Relaxed surfaces of Mo3S4 (R-3)

Miller indices refer to the conventional cell with roughly a = 9.2 Å, c = 10.9 Å. A slab's termination, or an adsorbate's site, needn't be the most stable one. Unless it was free, the lattice is the bulk crystal's, which may come from another functional.

A (10-11) slab with H added as an adsorbate (1 H, 12 Mo and 16 S atoms), relaxed in RPBE with the first 18 atoms held:
29
Lattice="6.5551 0 0 -0.1443 6.5536 0 0 0 25.9588" pbc="T T F"
S 4.671 2.333 6.042
S 1.381 1.251 6.644
Mo 2.58 3.345 6.777
S 3.796 5.448 6.986
S 0.62 4.52 7.669
Mo 3.492 1.157 7.826
Mo 4.913 3.594 8.143
Mo 1.19 2.405 8.796
Mo 2.618 4.872 9.087
S 5.494 1.472 9.197
S 2.342 0.58 9.942
S 4.75 4.832 10.226
Mo 3.593 2.664 10.292
S 1.401 3.708 10.856
S 4.433 2.256 12.603
S 1.084 1.131 13.232
Mo 2.241 3.299 13.166
S 3.492 5.384 13.517
S 0.384 4.431 14.331
Mo 3.221 1.123 14.404
Mo 4.639 3.52 14.694
Mo 1.003 2.281 15.365
Mo 2.428 4.669 15.605
S 5.255 1.369 15.788
S 2.069 0.41 16.542
Mo 3.33 2.485 16.732
S 4.477 4.59 16.901
S 1.205 3.286 17.688
H 1.15 4.662 17.659

A (10-11) slab with H added as an adsorbate (1 H, 12 Mo and 16 S atoms), relaxed in RPBE with the first 18 atoms held:
29
Lattice="6.5551 0 0 -0.1443 6.5536 0 0 0 25.9588" pbc="T T F"
S 4.671 2.333 6.042
S 1.381 1.251 6.644
Mo 2.58 3.345 6.777
S 3.796 5.448 6.986
S 0.62 4.52 7.669
Mo 3.492 1.157 7.826
Mo 4.913 3.594 8.143
Mo 1.19 2.405 8.796
Mo 2.618 4.872 9.087
S 5.494 1.472 9.197
S 2.342 0.58 9.942
S 4.75 4.832 10.226
Mo 3.593 2.664 10.292
S 1.401 3.708 10.856
S 4.433 2.256 12.603
S 1.084 1.131 13.232
Mo 2.241 3.299 13.166
S 3.492 5.384 13.517
S 0.345 4.505 14.23
Mo 3.209 1.081 14.352
Mo 4.674 3.575 14.633
Mo 0.89 2.382 15.311
Mo 2.327 4.87 15.631
S 5.19 1.485 15.787
S 2.062 0.569 16.479
Mo 3.239 2.674 16.7
S 4.477 4.791 16.72
S 1.084 3.697 17.343
H 3.589 2.532 18.389

A (10-11) slab (12 Mo and 16 S atoms), relaxed in RPBE with the first 18 atoms held:
28
Lattice="6.5551 0 0 -0.1443 6.5536 0 0 0 25.9588" pbc="T T F"
S 4.671 2.333 6.042
S 1.381 1.251 6.644
Mo 2.58 3.345 6.777
S 3.796 5.448 6.986
S 0.62 4.52 7.669
Mo 3.492 1.157 7.826
Mo 4.913 3.594 8.143
Mo 1.19 2.405 8.796
Mo 2.618 4.872 9.087
S 5.494 1.472 9.197
S 2.342 0.58 9.942
S 4.75 4.832 10.226
Mo 3.593 2.664 10.292
S 1.401 3.708 10.856
S 4.433 2.256 12.603
S 1.084 1.131 13.232
Mo 2.241 3.299 13.166
S 3.492 5.384 13.517
S 0.342 4.492 14.265
Mo 3.216 1.093 14.371
Mo 4.645 3.56 14.663
Mo 0.921 2.367 15.315
Mo 2.343 4.802 15.634
S 5.213 1.444 15.788
S 2.04 0.514 16.475
Mo 3.254 2.617 16.682
S 4.455 4.711 16.815
S 1.163 3.626 17.419

A (10-11) slab with CO added as an adsorbate (1 C, 12 Mo, 1 O and 16 S atoms), relaxed in RPBE with the first 18 atoms held:
30
Lattice="6.5551 0 0 -0.1443 6.5536 0 0 0 25.9588" pbc="T T F"
S 4.671 2.333 6.042
S 1.381 1.251 6.644
Mo 2.58 3.345 6.777
S 3.796 5.448 6.986
S 0.62 4.52 7.669
Mo 3.492 1.157 7.826
Mo 4.913 3.594 8.143
Mo 1.19 2.405 8.796
Mo 2.618 4.872 9.087
S 5.494 1.472 9.197
S 2.342 0.58 9.942
S 4.75 4.832 10.226
Mo 3.593 2.664 10.292
S 1.401 3.708 10.856
S 4.433 2.256 12.603
S 1.084 1.131 13.232
Mo 2.241 3.299 13.166
S 3.492 5.384 13.517
S 0.348 4.503 14.241
Mo 3.217 1.082 14.369
Mo 4.653 3.575 14.665
Mo 0.931 2.382 15.321
Mo 2.355 4.841 15.634
S 5.219 1.462 15.763
S 2.049 0.53 16.462
Mo 3.281 2.608 16.758
S 4.471 4.758 16.785
S 1.138 3.673 17.379
C 3.744 2.356 18.776
O 3.989 2.228 19.893
